Relaxed crystal structures

BaNiP2 (Cmcm), relaxed in r2SCAN:
{"group": "Cmcm", "cell": {"a": 5.683, "b": 12.35, "c": 5.657}, "sites": [["Ba", "4c", 0, 0.3623, 0.25], ["Ni", "4a", 0, 0, 0], ["P", "8g", 0.1908, 0.1063, 0.25]]}

Na2NiP2 (Cmcm), relaxed in r2SCAN:
{"group": "Cmcm", "cell": {"a": 5.813, "b": 12.752, "c": 5.189}, "sites": [["Na", "4c", 0, 0.4205, 0.25], ["Na", "4c", 0, 0.7902, 0.25], ["Ni", "4a", 0, 0, 0], ["P", "8g", 0.1876, 0.1135, 0.25]]}
